Relaxed surfaces of YHf2N3 (P-3m1)

Miller indices refer to the conventional cell with roughly a = 3.3 Å, c = 8.1 Å. A slab's termination, or an adsorbate's site, needn't be the most stable one. Unless it was free, the lattice is the bulk crystal's, which may come from another functional.

A (10-12) slab with H2O added as an adsorbate (H2Hf16N24OY8), relaxed in r2SCAN with the first 24 atoms held:
51
Lattice="6.5239 0 0 0 9.8677 0 0 0 22.4448" pbc="T T F"
N 1.631 4.82 6.432
N 4.893 4.82 6.432
Y 0 6.663 6.446
Y 3.262 6.663 6.446
N 1.631 1.693 6.545
N 4.893 1.693 6.545
Hf 0 3.298 6.616
Hf 3.262 3.298 6.616
N 1.631 8.461 6.553
N 4.893 8.461 6.553
Hf 0 0.108 6.695
Hf 3.262 0.108 6.695
N 0 3.252 8.667
N 3.262 3.252 8.667
N 0 6.792 8.737
N 3.262 6.792 8.737
N 0 0.086 8.756
N 3.262 0.086 8.756
Hf 1.631 1.695 8.895
Hf 4.893 1.695 8.895
Y 1.631 5.047 8.853
Y 4.893 5.047 8.853
Hf 1.631 8.305 8.888
Hf 4.893 8.305 8.888
Hf 0 6.715 11.037
Hf 3.262 6.727 11.029
Hf 0 0.111 11.053
Hf 3.262 0.123 11.053
Y 0 3.344 11.105
Y 3.262 3.341 11.117
N 1.633 1.615 11.243
N 4.891 1.615 11.243
N 1.635 8.327 11.166
N 4.889 8.327 11.166
N 1.629 5.157 11.264
N 4.894 5.157 11.264
Hf 1.625 8.298 13.224
Hf 4.899 8.298 13.224
Hf 1.687 5.191 13.3
Hf 4.837 5.191 13.3
N 0 9.766 13.288
N 0 6.729 13.399
N 3.262 6.729 13.404
N 3.262 9.832 13.442
N 3.262 3.621 13.533
N 0 3.675 13.515
Y 1.608 1.67 13.637
Y 4.916 1.67 13.637
H 0 3.459 14.52
O 0 1.819 15.389
H 0 1.176 16.101

A (10-12) slab with H2O added as an adsorbate (H2Hf16N24OY8), relaxed in r2SCAN with the first 24 atoms held:
51
Lattice="6.5239 0 0 0 9.8677 0 0 0 22.4448" pbc="T T F"
N 1.631 4.82 6.432
N 4.893 4.82 6.432
Y 0 6.663 6.446
Y 3.262 6.663 6.446
N 1.631 1.693 6.545
N 4.893 1.693 6.545
Hf 0 3.298 6.616
Hf 3.262 3.298 6.616
N 1.631 8.461 6.553
N 4.893 8.461 6.553
Hf 0 0.108 6.695
Hf 3.262 0.108 6.695
N 0 3.252 8.667
N 3.262 3.252 8.667
N 0 6.792 8.737
N 3.262 6.792 8.737
N 0 0.086 8.756
N 3.262 0.086 8.756
Hf 1.631 1.695 8.895
Hf 4.893 1.695 8.895
Y 1.631 5.047 8.853
Y 4.893 5.047 8.853
Hf 1.631 8.305 8.888
Hf 4.893 8.305 8.888
Hf 3.264 0.106 11.049
Hf 6.521 0.106 11.049
Hf 3.257 6.715 11.049
Y 0.005 3.372 11.102
Y 3.258 3.372 11.094
Hf 0.006 6.715 11.052
N 1.631 1.622 11.207
N 4.893 1.624 11.211
N 1.63 8.327 11.185
N 4.893 8.323 11.194
N 1.632 5.164 11.273
N 4.895 5.162 11.274
Hf 1.627 8.314 13.245
Hf 4.886 5.115 13.323
Hf 4.891 8.309 13.255
Hf 1.665 5.135 13.376
N 3.262 6.72 13.401
N 6.523 6.727 13.397
N 0 9.821 13.391
N 3.26 9.821 13.394
Y 1.633 1.737 13.497
Y 4.888 1.744 13.506
N 3.269 3.591 13.495
N 6.507 3.579 13.547
H 0.506 4.26 15.375
O 1.178 4.893 15.734
H 0.671 5.661 16.027
